Relaxed structures from a DFT study of N at the coincidence interface of Ru(0001) with TiN(001)

They can include metastable forms and reference structures, such as a clean host or a free molecule. Learned potentials proposed many of the starting structures, and made any amorphous part.

A periodic cell (N45Ru96Ti44), relaxed in r2SCAN with the first 38 atoms held:
185
Lattice="-2.7043 9.368 0 -10.8172 0 0 -0.429 -0.5017 21.4518" pbc="T T T"
Ti -2.168 0.465 18.149
N -4.201 0.799 18.135
Ti -6.295 1.341 18.107
N -8.354 1.766 18.148
Ti -3.885 2.95 18.144
N -5.932 3.42 18.097
Ti -7.97 3.885 18.119
Ti -5.561 5.494 18.135
N -7.658 6.037 18.132
Ti -9.691 6.379 18.146
N -5.207 7.596 18.126
Ti -7.274 8.098 18.121
N -9.36 8.602 18.129
N -10.891 -0.011 18.208
Ti -10.409 2.086 18.245
N -1.807 2.53 18.185
N -10.05 4.297 18.181
Ti -12.274 4.745 18.24
N -3.506 5.061 18.154
N -11.797 6.827 18.204
Ti -3.165 7.312 18.187
Ti -11.395 8.887 18.195
Ru -6.598 -0.209 20.249
Ru -7.976 2.171 20.239
Ru -5.228 7.061 20.241
Ru -3.906 0.036 20.282
Ru -2.406 2.287 20.295
Ru -9.383 4.516 20.277
Ru -3.836 4.66 20.254
Ru -7.951 6.779 20.281
Ru -1.024 -0.087 20.388
Ru -5.298 2.245 20.419
Ru -6.622 4.506 20.42
Ru -10.725 6.883 20.445
Ru -9.309 -0.116 20.604
Ru -13.286 6.917 20.571
Ru -10.657 2.24 20.667
Ru -11.979 4.565 20.661
Ru -4.797 1.169 0.981
Ru -2.082 1.17 1.016
Ru -6.159 3.493 1.036
Ru -3.44 3.523 1.036
Ru -7.503 5.827 1.008
Ru -4.796 5.885 1.003
Ru -8.835 8.168 0.996
Ru -6.153 8.223 0.951
Ru -7.467 1.161 1.06
Ru -8.825 3.525 1.115
Ru -10.18 5.87 1.143
Ru -2.121 5.855 1.148
Ru -3.459 8.2 1.055
Ru -10.217 1.179 1.199
Ru -11.59 3.51 1.199
Ru -11.555 8.211 1.181
Ru -8.849 0.397 3.246
Ru -6.134 0.377 3.155
Ru -3.443 0.38 3.155
Ru -0.759 0.375 3.223
Ru -7.496 2.723 3.176
Ru -4.792 2.722 3.162
Ru -2.119 2.707 3.206
Ru -8.845 5.075 3.194
Ru -6.136 5.076 3.166
Ru -3.467 5.065 3.188
Ru -12.925 7.422 3.244
Ru -10.197 7.421 3.213
Ru -7.485 7.416 3.155
Ru -4.809 7.42 3.157
Ru -10.201 2.74 3.256
Ru -11.559 5.083 3.256
Ru -7.501 1.166 5.317
Ru -4.778 1.157 5.272
Ru -2.082 1.153 5.336
Ru -8.859 3.509 5.342
Ru -6.148 3.504 5.272
Ru -3.432 3.514 5.329
Ru -7.498 5.837 5.285
Ru -4.781 5.879 5.294
Ru -8.855 8.185 5.29
Ru -6.121 8.204 5.31
Ru -10.217 1.166 5.376
Ru -11.566 3.506 5.356
Ru -10.209 5.861 5.355
Ru -2.097 5.867 5.354
Ru -11.567 8.204 5.375
Ru -3.443 8.202 5.37
Ru -6.142 0.376 7.347
Ru -6.087 5.076 7.349
Ru -7.484 7.405 7.335
Ru -7.516 2.724 7.39
Ru -4.793 2.709 7.367
Ru -8.89 5.056 7.429
Ru -8.851 0.418 7.541
Ru -3.406 0.385 7.479
Ru -2.1 2.633 7.504
Ru -10.178 2.747 7.524
Ru -11.484 5.126 7.505
Ru -3.49 5.086 7.473
Ru -10.23 7.414 7.484
Ru -4.79 7.393 7.519
Ru -12.897 7.451 7.545
Ru -0.741 0.374 7.591
N -2.182 4.216 8.803
Ru -6.136 3.519 9.336
Ru -7.47 5.85 9.321
Ru -4.826 1.141 9.404
Ru -8.807 8.215 9.385
Ru -7.392 1.21 9.546
Ru -6.273 8.167 9.591
Ru -10.154 1.291 9.694
Ru -11.393 3.528 9.695
Ru -8.729 3.566 9.716
Ru -4.943 5.822 9.743
Ru -1.987 5.973 9.661
Ru -3.398 8.073 9.707
Ru -2.08 0.983 9.796
Ru -10.071 5.953 9.805
Ru -11.503 8.314 9.76
Ru -3.588 3.353 9.857
Ti -4.158 0.809 11.828
N -6.331 1.291 11.816
Ti -5.881 3.419 11.805
N -8.067 3.82 11.825
N -5.511 5.584 11.84
Ti -7.698 6.049 11.767
N -7.237 8.135 11.811
Ti -9.428 8.602 11.807
Ti -10.848 0.014 11.889
N -2.106 0.516 11.892
Ti -8.428 1.733 11.859
N -10.458 2.072 11.869
Ti -1.741 2.605 11.906
N -3.814 3.046 11.884
Ti -10.137 4.242 11.897
N -12.207 4.692 11.928
Ti -3.432 5.173 11.903
N -9.758 6.357 11.874
Ti -11.81 6.775 11.916
N -3.108 7.325 11.868
Ti -5.141 7.66 11.866
N -11.463 8.882 11.881
N -4.213 0.87 13.923
Ti -6.302 1.31 13.931
N -8.386 1.715 13.949
N -5.938 3.428 13.907
Ti -8.015 3.87 13.925
Ti -5.566 5.541 13.931
N -7.646 5.977 13.906
N -5.189 7.686 13.948
Ti -7.285 8.098 13.937
N -9.364 8.529 13.924
N -10.84 0.016 13.976
Ti -2.118 0.467 13.969
Ti -10.473 2.113 13.987
N -1.744 2.573 13.985
Ti -3.842 2.994 13.95
N -10.106 4.262 13.984
Ti -12.191 4.704 14.007
N -3.466 5.136 13.971
Ti -9.729 6.392 13.961
N -11.828 6.823 13.987
Ti -3.096 7.291 13.989
Ti -11.457 8.916 13.977
Ti -4.208 0.828 16.026
N -6.297 1.296 16.036
Ti -5.929 3.417 16.012
N -8.018 3.855 16.038
N -5.563 5.544 16.042
Ti -7.646 6.009 16.023
Ti -5.19 7.648 16.049
N -7.283 8.104 16.039
Ti -9.369 8.566 16.04
Ti -10.841 0.024 16.084
N -2.118 0.433 16.068
Ti -8.391 1.726 16.058
N -10.477 2.142 16.109
Ti -1.743 2.589 16.096
N -3.842 2.984 16.053
Ti -10.112 4.246 16.098
N -12.192 4.691 16.121
Ti -3.474 5.121 16.065
N -9.738 6.405 16.063
Ti -11.826 6.808 16.084
N -3.097 7.249 16.094
N -11.463 8.96 16.09

A slab (N45Ru96Ti44), relaxed in r2SCAN with the first 38 atoms held:
185
Lattice="-2.7043 9.368 0 -10.8172 0 0 0 0 32.19" pbc="T T F"
N -4.201 0.799 12.841
Ti -6.295 1.341 12.812
Ti -3.885 2.95 12.849
N -5.932 3.42 12.803
Ti -7.97 3.885 12.824
Ti -5.561 5.494 12.841
N -7.658 6.037 12.838
N -5.207 7.596 12.832
Ti -7.274 8.098 12.827
N -9.36 8.602 12.834
Ti -2.168 0.465 12.855
N -8.354 1.766 12.853
N -1.807 2.53 12.89
N -10.05 4.297 12.887
Ti -1.456 4.745 12.945
N -3.506 5.061 12.86
Ti -9.691 6.379 12.852
N -11.797 6.827 12.91
Ti -3.165 7.312 12.892
Ti -11.395 8.887 12.901
N -2.778 9.357 12.914
Ti -10.409 2.086 12.95
Ru -7.976 2.171 14.945
Ru -5.228 7.061 14.946
Ru -3.906 0.036 14.987
Ru -2.406 2.287 15.001
Ru -9.383 4.516 14.982
Ru -3.836 4.66 14.959
Ru -7.951 6.779 14.987
Ru -9.302 9.159 14.955
Ru -5.298 2.245 15.125
Ru -6.622 4.506 15.125
Ru -3.728 9.281 15.093
Ru -10.725 6.883 15.151
Ru -2.468 6.917 15.277
Ru -12.013 9.252 15.31
Ru -10.657 2.24 15.373
Ru -11.979 4.565 15.367
N -2.114 0.435 6.516
N -6.299 1.291 6.502
N -10.479 2.143 6.518
N -3.835 2.99 6.51
N -8.021 3.846 6.506
N -1.379 4.693 6.52
N -5.558 5.546 6.503
N -9.743 6.4 6.514
N -3.098 7.246 6.52
N -7.281 8.103 6.501
N -11.464 8.956 6.519
Ti -0.027 0.013 6.684
Ti -4.2 0.861 6.662
Ti -8.396 1.716 6.674
Ti -1.742 2.567 6.683
Ti -5.929 3.415 6.655
Ti -10.115 4.267 6.681
Ti -3.461 5.119 6.676
Ti -7.657 5.971 6.661
Ti -11.829 6.823 6.683
Ti -5.184 7.672 6.668
Ti -9.377 8.53 6.667
N -4.207 0.862 8.632
Ti -6.3 1.291 8.649
N -8.391 1.713 8.65
N -5.929 3.417 8.623
Ti -5.556 5.543 8.648
N -7.649 5.972 8.631
N -5.189 7.675 8.642
Ti -7.28 8.1 8.648
N -9.372 8.527 8.64
N -0.027 0.013 8.662
Ti -2.117 0.437 8.665
Ti -10.48 2.137 8.674
N -1.745 2.568 8.664
Ti -3.836 2.987 8.656
Ti -8.021 3.848 8.653
N -10.111 4.267 8.663
Ti -1.377 4.697 8.677
N -3.465 5.122 8.652
Ti -9.74 6.399 8.662
N -11.83 6.823 8.659
Ti -3.098 7.255 8.673
Ti -11.464 8.948 8.672
Ti -4.198 0.841 10.709
Ti -8.397 1.725 10.738
Ti -5.926 3.421 10.7
Ti -3.467 5.105 10.74
Ti -7.655 5.995 10.707
Ti -5.184 7.648 10.725
Ti -9.378 8.551 10.721
Ti -0.029 0.018 10.755
N -2.116 0.431 10.782
N -6.298 1.293 10.754
N -10.48 2.142 10.818
Ti -1.742 2.576 10.769
N -3.837 2.981 10.771
N -8.02 3.852 10.761
Ti -10.118 4.257 10.773
N -1.377 4.692 10.819
N -5.559 5.541 10.761
N -9.742 6.402 10.78
Ti -11.83 6.813 10.754
N -3.097 7.245 10.801
N -7.282 8.102 10.756
N -11.467 8.955 10.803
Ru -5.226 0.68 17.147
Ru -6.585 7.733 17.114
Ru -7.893 0.671 17.231
Ru -2.516 0.678 17.174
Ru -6.582 3.006 17.214
Ru -3.876 3.031 17.189
Ru -7.926 5.334 17.17
Ru -5.23 5.39 17.168
Ru -9.264 7.68 17.16
Ru -3.891 7.705 17.211
Ru -9.25 3.04 17.28
Ru -10.596 5.381 17.3
Ru -2.55 5.359 17.302
Ru -11.975 7.719 17.339
Ru -10.641 0.685 17.353
Ru -1.197 3.014 17.353
Ru -7.92 2.238 19.346
Ru -5.223 2.245 19.338
Ru -6.57 4.591 19.338
Ru -3.902 4.583 19.341
Ru -7.92 6.93 19.318
Ru -5.243 6.932 19.324
Ru -9.267 9.26 19.336
Ru -6.582 9.27 19.317
Ru -2.552 2.236 19.355
Ru -10.624 2.262 19.405
Ru -11.984 4.603 19.392
Ru -9.271 4.591 19.376
Ru -10.618 6.936 19.379
Ru -2.535 6.935 19.381
Ru -11.97 9.282 19.4
Ru -3.9 9.266 19.361
Ru -10.64 0.687 21.497
Ru -7.92 0.689 21.513
Ru -5.224 0.69 21.46
Ru -2.528 0.694 21.499
Ru -9.28 3.036 21.525
Ru -6.572 3.035 21.485
Ru -3.883 3.036 21.509
Ru -1.175 3.031 21.507
Ru -10.627 5.375 21.529
Ru -7.922 5.379 21.472
Ru -5.232 5.377 21.502
Ru -2.53 5.374 21.503
Ru -11.986 7.717 21.522
Ru -9.271 7.721 21.495
Ru -6.58 7.721 21.474
Ru -3.881 7.717 21.494
Ru -7.923 2.258 23.587
Ru -2.526 2.261 23.639
Ru -3.879 4.595 23.639
Ru -10.631 6.944 23.642
Ru -7.926 6.947 23.636
Ru -5.23 6.939 23.63
Ru -9.286 9.282 23.649
Ru -6.576 9.275 23.629
Ru -3.888 9.277 23.64
Ru -10.632 2.259 23.663
Ru -5.234 2.253 23.659
Ru -11.99 4.597 23.652
Ru -9.276 4.596 23.659
Ru -6.579 4.59 23.656
Ru -2.527 6.94 23.652
Ru -11.978 9.285 23.659
Ru -10.7 0.648 25.677
Ru -5.16 0.649 25.675
Ru -2.524 0.71 25.684
Ru -3.89 3.039 25.695
Ru -1.156 3.032 25.696
Ru -10.632 5.377 25.697
Ru -5.231 5.362 25.693
Ru -2.529 5.374 25.685
Ru -7.922 5.454 25.679
Ru -11.991 7.731 25.694
Ru -9.282 7.726 25.694
Ru -6.57 7.72 25.685
Ru -3.876 7.728 25.684
Ru -7.928 0.614 25.753
Ru -9.36 3.085 25.754
Ru -6.504 3.081 25.751
N -7.933 2.258 26.725

A slab (N45Ru96Ti44), relaxed in r2SCAN with the first 38 atoms held:
185
Lattice="-2.7043 9.368 0 -10.8172 0 0 0 0 32.19" pbc="T T F"
N -4.201 0.799 12.841
Ti -6.295 1.341 12.812
Ti -3.885 2.95 12.849
N -5.932 3.42 12.803
Ti -7.97 3.885 12.824
Ti -5.561 5.494 12.841
N -7.658 6.037 12.838
N -5.207 7.596 12.832
Ti -7.274 8.098 12.827
N -9.36 8.602 12.834
Ti -2.168 0.465 12.855
N -8.354 1.766 12.853
N -1.807 2.53 12.89
N -10.05 4.297 12.887
Ti -1.456 4.745 12.945
N -3.506 5.061 12.86
Ti -9.691 6.379 12.852
N -11.797 6.827 12.91
Ti -3.165 7.312 12.892
Ti -11.395 8.887 12.901
N -2.778 9.357 12.914
Ti -10.409 2.086 12.95
Ru -7.976 2.171 14.945
Ru -5.228 7.061 14.946
Ru -3.906 0.036 14.987
Ru -2.406 2.287 15.001
Ru -9.383 4.516 14.982
Ru -3.836 4.66 14.959
Ru -7.951 6.779 14.987
Ru -9.302 9.159 14.955
Ru -5.298 2.245 15.125
Ru -6.622 4.506 15.125
Ru -3.728 9.281 15.093
Ru -10.725 6.883 15.151
Ru -2.468 6.917 15.277
Ru -12.013 9.252 15.31
Ru -10.657 2.24 15.373
Ru -11.979 4.565 15.367
N -2.115 0.434 6.516
N -6.299 1.29 6.502
N -10.48 2.142 6.518
N -3.835 2.989 6.509
N -8.022 3.845 6.506
N -1.379 4.692 6.519
N -5.558 5.545 6.503
N -9.744 6.399 6.513
N -3.098 7.245 6.519
N -7.281 8.102 6.501
N -11.464 8.956 6.518
Ti -0.027 0.013 6.684
Ti -4.201 0.86 6.661
Ti -8.397 1.716 6.674
Ti -1.742 2.568 6.682
Ti -5.929 3.415 6.655
Ti -10.116 4.267 6.68
Ti -3.461 5.119 6.675
Ti -7.658 5.971 6.661
Ti -11.83 6.823 6.683
Ti -5.185 7.672 6.668
Ti -9.377 8.53 6.667
N -4.208 0.861 8.631
Ti -6.301 1.29 8.649
N -8.392 1.713 8.649
N -5.929 3.417 8.622
Ti -5.556 5.543 8.648
N -7.65 5.972 8.63
N -5.189 7.675 8.641
Ti -7.281 8.1 8.648
N -9.373 8.527 8.64
N -0.027 0.012 8.661
Ti -2.117 0.436 8.664
Ti -10.481 2.137 8.674
N -1.746 2.568 8.664
Ti -3.836 2.987 8.656
Ti -8.022 3.848 8.653
N -10.112 4.267 8.662
Ti -1.377 4.697 8.676
N -3.466 5.122 8.652
Ti -9.741 6.398 8.662
N -11.831 6.823 8.659
Ti -3.099 7.254 8.672
Ti -11.465 8.948 8.671
Ti -4.198 0.841 10.709
Ti -8.397 1.725 10.735
Ti -5.926 3.421 10.699
Ti -3.467 5.105 10.739
Ti -7.655 5.995 10.707
Ti -5.185 7.648 10.725
Ti -9.378 8.551 10.721
Ti -0.029 0.018 10.755
N -2.116 0.431 10.781
N -6.298 1.293 10.754
N -10.481 2.142 10.818
Ti -1.742 2.576 10.769
N -3.837 2.981 10.771
N -8.02 3.852 10.761
Ti -10.118 4.257 10.772
N -1.377 4.692 10.819
N -5.56 5.541 10.761
N -9.742 6.402 10.78
Ti -11.83 6.813 10.755
N -3.097 7.245 10.8
N -7.282 8.102 10.755
N -11.467 8.955 10.802
Ru -5.227 0.675 17.149
Ru -6.586 7.728 17.112
Ru -7.896 0.67 17.226
Ru -2.518 0.672 17.178
Ru -6.589 2.996 17.208
Ru -3.877 3.026 17.191
Ru -7.929 5.327 17.175
Ru -5.23 5.386 17.168
Ru -9.265 7.672 17.156
Ru -3.895 7.7 17.213
Ru -9.249 3.03 17.278
Ru -10.598 5.375 17.299
Ru -2.554 5.354 17.303
Ru -11.978 7.714 17.337
Ru -10.644 0.68 17.357
Ru -1.202 3.009 17.354
Ru -5.227 2.234 19.338
Ru -6.574 4.579 19.332
Ru -3.906 4.572 19.344
Ru -7.922 6.919 19.317
Ru -5.247 6.924 19.328
Ru -9.27 9.252 19.328
Ru -6.585 9.261 19.316
Ru -10.63 2.25 19.408
Ru -7.925 2.23 19.359
Ru -2.555 2.222 19.36
Ru -11.988 4.59 19.391
Ru -9.272 4.578 19.372
Ru -10.621 6.925 19.374
Ru -2.544 6.927 19.383
Ru -11.976 9.276 19.397
Ru -3.902 9.258 19.368
Ru -10.646 0.675 21.53
Ru -7.924 0.678 21.503
Ru -5.231 0.678 21.466
Ru -2.533 0.68 21.523
Ru -9.285 3.017 21.534
Ru -6.578 3.018 21.484
Ru -3.881 3.021 21.512
Ru -1.185 3.014 21.523
Ru -10.631 5.362 21.51
Ru -7.929 5.365 21.483
Ru -5.234 5.367 21.494
Ru -2.54 5.363 21.491
Ru -11.991 7.697 21.505
Ru -9.276 7.703 21.483
Ru -6.584 7.701 21.47
Ru -3.888 7.707 21.507
Ru -7.929 2.234 23.635
Ru -5.236 2.231 23.639
Ru -11.994 4.587 23.629
Ru -9.283 4.586 23.64
Ru -6.589 4.578 23.636
Ru -3.886 4.584 23.635
Ru -10.633 6.924 23.64
Ru -7.935 6.926 23.631
Ru -5.242 6.924 23.634
Ru -2.532 6.921 23.644
Ru -11.983 9.256 23.628
Ru -9.286 9.266 23.631
Ru -6.599 9.256 23.616
Ru -10.645 2.239 23.662
Ru -2.532 2.237 23.652
Ru -3.888 9.267 23.653
Ru -7.957 0.679 25.679
Ru -5.213 0.674 25.679
Ru -6.584 3.017 25.682
Ru -9.228 3.058 25.695
Ru -3.944 3.055 25.691
Ru -10.633 5.341 25.681
Ru -2.535 5.349 25.674
Ru -7.944 5.352 25.68
Ru -5.233 5.358 25.68
Ru -3.889 7.644 25.691
Ru -12.001 7.706 25.676
Ru -9.275 7.709 25.678
Ru -6.582 7.719 25.679
Ru -10.539 0.612 25.799
Ru -2.635 0.62 25.804
Ru -1.171 3.131 25.807
N -1.181 1.448 26.708

A slab (N45Ru96Ti44), relaxed in r2SCAN with the first 38 atoms held:
185
Lattice="-2.7043 9.368 0 -10.8172 0 0 0 0 32.19" pbc="T T F"
N -4.201 0.799 12.841
Ti -6.295 1.341 12.812
Ti -3.885 2.95 12.849
N -5.932 3.42 12.803
Ti -7.97 3.885 12.824
Ti -5.561 5.494 12.841
N -7.658 6.037 12.838
N -5.207 7.596 12.832
Ti -7.274 8.098 12.827
N -9.36 8.602 12.834
Ti -2.168 0.465 12.855
N -8.354 1.766 12.853
N -1.807 2.53 12.89
N -10.05 4.297 12.887
Ti -1.456 4.745 12.945
N -3.506 5.061 12.86
Ti -9.691 6.379 12.852
N -11.797 6.827 12.91
Ti -3.165 7.312 12.892
Ti -11.395 8.887 12.901
N -2.778 9.357 12.914
Ti -10.409 2.086 12.95
Ru -7.976 2.171 14.945
Ru -5.228 7.061 14.946
Ru -3.906 0.036 14.987
Ru -2.406 2.287 15.001
Ru -9.383 4.516 14.982
Ru -3.836 4.66 14.959
Ru -7.951 6.779 14.987
Ru -9.302 9.159 14.955
Ru -5.298 2.245 15.125
Ru -6.622 4.506 15.125
Ru -3.728 9.281 15.093
Ru -10.725 6.883 15.151
Ru -2.468 6.917 15.277
Ru -12.013 9.252 15.31
Ru -10.657 2.24 15.373
Ru -11.979 4.565 15.367
N -7.564 3.14 5.448
N -8.102 3.959 6.449
N -2.101 0.437 6.514
N -10.481 2.151 6.52
N -3.85 2.987 6.518
N -1.405 4.696 6.512
N -5.566 5.552 6.507
N -9.766 6.419 6.517
N -3.101 7.25 6.517
N -7.266 8.103 6.504
N -11.466 8.974 6.525
N -6.22 1.169 6.571
Ti -8.377 1.699 6.574
Ti -5.916 3.369 6.556
Ti -0.037 0.006 6.682
Ti -4.192 0.816 6.676
Ti -1.746 2.546 6.68
Ti -10.205 4.339 6.685
Ti -3.457 5.133 6.671
Ti -7.667 6.072 6.668
Ti -11.848 6.842 6.69
Ti -5.159 7.672 6.674
Ti -9.383 8.528 6.688
N -4.203 0.852 8.641
N -8.391 1.715 8.632
N -5.927 3.412 8.604
Ti -8.015 3.838 8.628
N -3.472 5.123 8.647
Ti -5.572 5.508 8.639
N -7.654 5.972 8.634
N -5.187 7.67 8.645
N -0.022 0.016 8.66
Ti -2.104 0.448 8.673
Ti -6.31 1.316 8.65
Ti -10.464 2.141 8.66
N -1.746 2.569 8.661
Ti -3.845 2.98 8.655
N -10.118 4.271 8.664
Ti -1.384 4.693 8.675
Ti -9.745 6.389 8.673
N -11.837 6.827 8.664
Ti -3.102 7.262 8.681
Ti -7.279 8.087 8.659
N -9.372 8.527 8.654
Ti -11.458 8.962 8.68
Ti -4.194 0.841 10.715
Ti -8.4 1.726 10.744
Ti -5.928 3.42 10.706
N -8.019 3.848 10.745
Ti -3.471 5.102 10.737
Ti -7.652 5.995 10.7
Ti -5.181 7.649 10.725
Ti -9.381 8.546 10.728
Ti -0.03 0.021 10.754
N -2.114 0.431 10.784
N -6.298 1.291 10.753
N -10.479 2.144 10.813
Ti -1.742 2.572 10.766
N -3.841 2.98 10.768
Ti -10.119 4.26 10.764
N -1.38 4.692 10.819
N -5.561 5.54 10.757
N -9.745 6.404 10.784
Ti -11.834 6.817 10.755
N -3.098 7.243 10.803
N -7.281 8.102 10.762
N -11.468 8.962 10.804
Ru -6.585 7.726 17.114
Ru -7.893 0.668 17.226
Ru -5.227 0.674 17.151
Ru -2.515 0.671 17.174
Ru -6.587 2.997 17.206
Ru -3.876 3.025 17.189
Ru -7.926 5.329 17.175
Ru -5.229 5.385 17.167
Ru -9.263 7.673 17.159
Ru -3.892 7.699 17.212
Ru -9.245 3.03 17.275
Ru -10.596 5.374 17.3
Ru -2.551 5.353 17.303
Ru -11.975 7.712 17.338
Ru -10.642 0.679 17.354
Ru -1.2 3.008 17.352
Ru -5.225 2.231 19.334
Ru -6.571 4.579 19.335
Ru -3.902 4.571 19.341
Ru -7.919 6.918 19.322
Ru -5.245 6.922 19.325
Ru -9.267 9.25 19.332
Ru -6.583 9.258 19.318
Ru -7.92 2.227 19.357
Ru -2.554 2.221 19.355
Ru -10.623 2.25 19.401
Ru -11.984 4.591 19.391
Ru -9.269 4.578 19.372
Ru -10.617 6.924 19.378
Ru -2.537 6.924 19.381
Ru -11.97 9.272 19.397
Ru -3.899 9.254 19.364
Ru -10.639 0.671 21.511
Ru -7.919 0.673 21.514
Ru -5.223 0.673 21.478
Ru -2.527 0.676 21.505
Ru -9.275 3.016 21.526
Ru -6.572 3.017 21.485
Ru -3.878 3.019 21.505
Ru -1.179 3.014 21.503
Ru -10.629 5.358 21.521
Ru -7.922 5.361 21.488
Ru -5.229 5.363 21.496
Ru -2.53 5.358 21.501
Ru -11.984 7.697 21.518
Ru -9.27 7.701 21.493
Ru -6.579 7.702 21.482
Ru -3.882 7.701 21.499
Ru -10.635 2.236 23.65
Ru -7.922 2.235 23.641
Ru -5.227 2.231 23.643
Ru -2.526 2.234 23.645
Ru -11.989 4.576 23.65
Ru -9.275 4.578 23.644
Ru -6.577 4.576 23.644
Ru -3.878 4.576 23.64
Ru -10.628 6.921 23.646
Ru -7.927 6.919 23.639
Ru -5.23 6.917 23.638
Ru -2.526 6.919 23.648
Ru -11.984 9.262 23.647
Ru -9.277 9.26 23.639
Ru -6.581 9.257 23.637
Ru -3.879 9.26 23.645
Ru -10.631 0.668 25.685
Ru -7.926 0.671 25.688
Ru -5.221 0.671 25.686
Ru -2.527 0.673 25.687
Ru -9.281 3.014 25.69
Ru -6.573 3.013 25.686
Ru -3.878 3.013 25.688
Ru -1.167 3.011 25.686
Ru -10.635 5.357 25.689
Ru -7.925 5.356 25.687
Ru -5.229 5.354 25.688
Ru -2.519 5.357 25.685
Ru -11.985 7.695 25.686
Ru -9.277 7.696 25.687
Ru -6.576 7.696 25.686
Ru -3.876 7.701 25.685
